Relaxed point defects in Zr2Al3C4 (P63/mmc)

Each is one defect in a periodic cell, named by the atoms that it adds and removes. Nearby atoms may have rearranged, and its site needn't be the most stable one. Unless it was free, the lattice is the bulk crystal's, which may come from another functional.

Be in place of one C atom (Al42BeC55Zr28), relaxed in r2SCAN:
126
Lattice="-1.6743 -8.6999 0 -6.6972 5.7999 0 -10.0458 11.5999 -22.2276" pbc="T T T"
Zr -15.084 6.788 -20.94
Zr -11.725 6.785 -20.897
Zr -10.054 9.641 -20.931
Zr -16.729 9.652 -20.905
Zr -13.399 9.669 -20.921
Zr -15.039 12.57 -20.933
Zr -11.738 12.553 -20.903
Be -11.725 4.829 -19.395
C -16.704 7.703 -19.411
C -13.44 7.773 -19.417
C -15.007 10.641 -19.423
C -11.738 10.586 -19.408
C -13.439 13.519 -19.404
C -10.036 7.783 -19.326
Al -11.714 2.737 -18.667
Al -9.902 5.841 -18.679
Al -13.532 5.882 -18.667
Al -15.074 8.726 -18.655
Al -11.773 8.7 -18.666
Al -13.375 11.591 -18.657
Al -15.042 14.519 -18.674
Al -11.722 4.835 -16.937
Al -10.05 7.742 -16.778
C -11.72 2.89 -16.653
C -13.408 5.805 -16.651
C -10.038 5.811 -16.659
C -15.072 8.71 -16.65
C -11.729 8.696 -16.657
C -8.373 8.702 -16.657
C -13.389 11.599 -16.652
Al -10.043 1.933 -16.555
Al -11.719 10.629 -16.56
Al -13.4 13.532 -16.581
Al -8.372 4.842 -16.522
Al -13.403 7.734 -16.536
Al -11.721 2.955 -14.662
Al -13.356 5.768 -14.66
Al -10.099 5.817 -14.672
Al -11.687 8.685 -14.65
Al -8.399 8.679 -14.655
Al -8.375 2.897 -14.637
Al -13.389 11.608 -14.638
C -8.373 -0.963 -13.983
C -10.055 1.932 -13.998
C -8.386 4.843 -14.012
C -13.387 7.728 -14.004
C -11.713 10.636 -13.995
C -11.72 4.84 -13.886
C -10.05 7.729 -13.917
Zr -8.365 0.959 -12.416
Zr -13.39 3.867 -12.396
Zr -10.049 3.874 -12.415
Zr -6.689 3.868 -12.412
Zr -11.72 6.762 -12.402
Zr -8.381 6.766 -12.408
Zr -10.04 9.671 -12.415
C -10.04 -0.002 -11.109
C -6.705 -0.001 -11.096
C -11.718 2.899 -11.109
C -8.369 2.899 -11.12
C -10.046 5.8 -11.106
C -6.698 5.802 -11.103
C -11.722 8.704 -11.109
Zr -8.377 -0.969 -9.795
Zr -10.042 1.94 -9.818
Zr -6.695 1.941 -9.806
Zr -11.718 4.83 -9.804
Zr -8.378 4.831 -9.814
Zr -5.018 4.827 -9.804
Zr -10.058 7.736 -9.803
C -5.017 0.976 -8.283
C -10.044 3.865 -8.285
C -6.689 3.857 -8.284
C -10.054 9.665 -8.294
C -6.684 -1.939 -8.184
C -8.372 0.977 -8.189
C -8.379 6.76 -8.185
Al -4.982 -2.929 -7.559
Al -10.086 0.023 -7.572
Al -6.662 0.024 -7.573
Al -8.369 2.943 -7.56
Al -10.084 5.778 -7.56
Al -6.695 5.756 -7.573
Al -5.019 2.901 -7.544
Al -6.694 -1.934 -5.724
Al -8.371 0.966 -5.716
Al -8.37 6.766 -5.723
C -5.022 -2.901 -5.559
C -10.043 -0.002 -5.566
C -6.698 -0.002 -5.567
C -3.346 0 -5.56
C -8.369 2.898 -5.559
C -5.021 2.899 -5.552
C -6.695 5.801 -5.567
Al -5.023 0.964 -5.458
Al -10.044 3.866 -5.457
Al -6.695 3.868 -5.459
Al -5.019 -4.835 -5.43
Al -3.304 -5.826 -3.57
Al -5.059 -2.873 -3.56
Al -6.734 -0.024 -3.571
Al -3.309 0.022 -3.561
Al -8.37 2.857 -3.56
Al -6.697 5.844 -3.572
Al -5.027 2.895 -3.544
C -5.012 -4.833 -2.925
C -3.347 -1.933 -2.915
C -5.026 0.955 -2.915
C -6.702 3.874 -2.912
C -6.706 -1.927 -2.816
C -8.37 0.954 -2.817
C -1.662 0.97 -2.815
Zr -6.713 -3.857 -1.321
Zr -3.349 -3.881 -1.329
Zr -8.372 -0.97 -1.286
Zr -5.033 -0.958 -1.327
Zr -1.664 -0.964 -1.328
Zr -6.701 1.913 -1.311
Zr -3.331 1.942 -1.317
C -3.364 -5.788 -0.025
C -5.022 -2.902 -0.031
C -1.67 -2.904 -0.022
C -6.68 0.01 -0.022
C -3.351 0 -0.024
C -5.023 2.9 -0.025
C -6.699 5.779 -0.025
